Relaxed structures from a DFT study of CHNH adsorbed on Si-terminated C54-TiSi2(111)

They can include metastable forms and reference structures, such as a clean host or a free molecule. Learned potentials proposed many of the starting structures, and made any amorphous part.

A slab (CH2NSi48Ti24), relaxed in rev-vdW-DF2 with the first 30 atoms held:
76
Lattice="11.8869 0 0 -3.2621 11.4608 0 0 0 22.5" pbc="T T F"
Si 0.07 2.651 6
Si 6.014 2.651 6
Si 2.945 6.471 6
Si 8.889 6.471 6
Si -0.123 10.292 6
Si 5.82 10.292 6
Si 3.042 1.896 6.934
Si 8.986 1.896 6.934
Si -0.026 5.716 6.934
Si 5.917 5.716 6.934
Si 2.849 9.536 6.934
Si 8.792 9.536 6.934
Ti 5.072 0.384 7.256
Ti 11.016 0.384 7.256
Ti 2.004 4.204 7.256
Ti 7.947 4.204 7.256
Ti -1.065 8.024 7.256
Ti 4.879 8.024 7.256
Ti -0.968 3.448 8.19
Ti 4.975 3.448 8.19
Ti 1.907 7.269 8.19
Ti 7.85 7.269 8.19
Ti -1.162 11.089 8.19
Ti 4.782 11.089 8.19
Si 1.062 1.936 8.512
Si 7.005 1.936 8.512
Si 3.937 5.757 8.512
Si 9.88 5.757 8.512
Si 0.868 9.577 8.512
Si 6.812 9.577 8.512
Si 9.925 1.213 9.44
Si 3.998 1.203 9.462
Si 0.931 5.023 9.459
Si 6.864 5.029 9.453
Si 3.799 8.849 9.45
Si -2.123 8.855 9.461
Si 2.922 3.446 9.731
Si 8.863 3.459 9.729
Si -0.138 7.27 9.739
Si 5.782 7.273 9.711
Si 2.74 11.094 9.724
Si 8.65 11.093 9.768
Si -0.056 2.669 10.523
Si 5.886 2.714 10.535
Si 2.812 6.521 10.547
Si 8.781 6.5 10.539
Si -0.199 10.338 10.5
Si 5.72 10.386 10.628
Ti 7.91 1.208 11.064
Ti -1.071 4.986 11.129
Ti 4.854 5.004 11.121
Ti 7.747 8.801 11.057
Ti 2.004 1.161 11.151
Ti 1.819 8.835 11.16
Ti 4.982 0.431 11.896
Ti 1.888 4.268 11.891
Ti 7.796 4.263 11.891
Ti -1.202 8.072 11.901
Ti 4.736 8.056 11.891
Ti 10.831 0.433 11.971
Si 6.705 6.545 12.202
Si 3.805 10.424 12.237
Si 3.824 2.727 12.254
Si 9.717 2.736 12.275
Si 0.752 6.557 12.257
Si -2.455 10.281 12.446
Si -0.076 10.314 12.846
Si 6.168 2.592 12.894
Si 0.153 2.705 12.863
Si 3.091 6.42 12.915
Si 9.039 6.404 12.903
Si 6.204 9.759 13.042
N 8.533 11.052 13.848
C 7.155 10.931 14.05
H 0.384 0.271 14.448
H 9.99 0.11 14.828

A slab (CH2NSi48Ti24), relaxed in rev-vdW-DF2 with the first 30 atoms held:
76
Lattice="11.8869 0 0 -3.2621 11.4608 0 0 0 22.5" pbc="T T F"
Si 0.07 2.651 6
Si 6.014 2.651 6
Si 2.945 6.471 6
Si 8.889 6.471 6
Si -0.123 10.292 6
Si 5.82 10.292 6
Si 3.042 1.896 6.934
Si 8.986 1.896 6.934
Si -0.026 5.716 6.934
Si 5.917 5.716 6.934
Si 2.849 9.536 6.934
Si 8.792 9.536 6.934
Ti 5.072 0.384 7.256
Ti 11.016 0.384 7.256
Ti 2.004 4.204 7.256
Ti 7.947 4.204 7.256
Ti -1.065 8.024 7.256
Ti 4.879 8.024 7.256
Ti -0.968 3.448 8.19
Ti 4.975 3.448 8.19
Ti 1.907 7.269 8.19
Ti 7.85 7.269 8.19
Ti -1.162 11.089 8.19
Ti 4.782 11.089 8.19
Si 1.062 1.936 8.512
Si 7.005 1.936 8.512
Si 3.937 5.757 8.512
Si 9.88 5.757 8.512
Si 0.868 9.577 8.512
Si 6.812 9.577 8.512
Si 0.921 5.033 9.445
Si 4.007 1.21 9.463
Si 9.929 1.201 9.452
Si 6.869 5.023 9.461
Si 3.807 8.844 9.456
Si -2.148 8.85 9.453
Si 8.872 3.454 9.725
Si -0.151 7.277 9.726
Si 5.796 7.265 9.733
Si 2.737 11.09 9.735
Si 8.652 11.092 9.713
Si 2.925 3.451 9.787
Si 5.928 2.691 10.49
Si 2.818 6.491 10.534
Si 8.758 6.53 10.537
Si -0.234 10.328 10.541
Si -0.05 2.747 10.586
Si 5.686 10.339 10.553
Ti 1.984 1.176 11.077
Ti -1.099 5.036 11.078
Ti 4.881 4.982 11.146
Ti 1.803 8.812 11.116
Ti 7.729 8.822 11.122
Ti 7.949 1.194 11.166
Ti 4.936 0.432 11.898
Ti 10.877 0.41 11.906
Ti 1.826 4.274 11.931
Ti 7.85 4.256 11.896
Ti -1.215 8.082 11.888
Ti 4.752 8.082 11.893
Si -2.302 10.36 12.202
Si 9.929 2.793 12.252
Si 6.692 6.547 12.261
Si 0.715 6.568 12.277
Si 3.626 10.374 12.254
Si 3.636 2.588 12.568
Si 6.043 2.688 12.824
Si 0.426 2.247 12.94
Si 9.033 6.426 12.896
Si 3.039 6.502 12.885
Si 0.035 10.214 12.905
Si 5.963 10.238 12.923
C 2.743 3.517 13.9
N 1.352 3.367 14
H 3.205 4.176 14.64
H 0.876 3.989 14.663

A slab (CH2NSi48Ti24), relaxed in rev-vdW-DF2 with the first 30 atoms held:
76
Lattice="11.8869 0 0 -3.2621 11.4608 0 0 0 22.5" pbc="T T F"
Si 0.07 2.651 6
Si 6.014 2.651 6
Si 2.945 6.471 6
Si 8.889 6.471 6
Si -0.123 10.292 6
Si 5.82 10.292 6
Si 3.042 1.896 6.934
Si 8.986 1.896 6.934
Si -0.026 5.716 6.934
Si 5.917 5.716 6.934
Si 2.849 9.536 6.934
Si 8.792 9.536 6.934
Ti 5.072 0.384 7.256
Ti 11.016 0.384 7.256
Ti 2.004 4.204 7.256
Ti 7.947 4.204 7.256
Ti -1.065 8.024 7.256
Ti 4.879 8.024 7.256
Ti -0.968 3.448 8.19
Ti 4.975 3.448 8.19
Ti 1.907 7.269 8.19
Ti 7.85 7.269 8.19
Ti -1.162 11.089 8.19
Ti 4.782 11.089 8.19
Si 1.062 1.936 8.512
Si 7.005 1.936 8.512
Si 3.937 5.757 8.512
Si 9.88 5.757 8.512
Si 0.868 9.577 8.512
Si 6.812 9.577 8.512
Si 9.934 1.199 9.449
Si -2.142 8.865 9.445
Si 3.994 1.215 9.451
Si 0.927 5.03 9.467
Si 6.88 5.029 9.457
Si 3.803 8.846 9.466
Si 8.85 3.43 9.721
Si 2.923 3.455 9.713
Si 5.805 7.273 9.741
Si 2.733 11.082 9.74
Si 8.669 11.097 9.718
Si -0.162 7.289 9.753
Si -0.067 2.69 10.533
Si 5.893 2.689 10.536
Si 2.839 6.516 10.519
Si 8.786 6.54 10.508
Si 5.697 10.321 10.538
Si -0.235 10.399 10.623
Ti 1.959 1.218 11.07
Ti 7.94 1.17 11.114
Ti -1.11 4.965 11.086
Ti 4.874 4.995 11.11
Ti 7.758 8.827 11.139
Ti 1.784 8.793 11.218
Ti 10.897 0.413 11.887
Ti 4.926 0.464 11.873
Ti 1.884 4.212 11.889
Ti 7.817 4.259 11.894
Ti 4.721 8.087 11.89
Ti -1.099 8.121 11.99
Si 3.826 2.72 12.233
Si 9.768 2.718 12.246
Si 6.655 6.571 12.276
Si -2.216 10.408 12.295
Si 3.593 10.408 12.297
Si 0.7 6.353 12.375
Si 8.982 6.465 12.846
Si 0.222 2.567 12.89
Si 6.165 2.595 12.894
Si 3.151 6.304 12.858
Si 5.933 10.258 12.896
Si 0.045 10.389 13.185
C 0.675 8.672 13.389
H 1.798 8.663 13.429
N 0.057 7.425 13.684
H -0.33 7.232 14.611
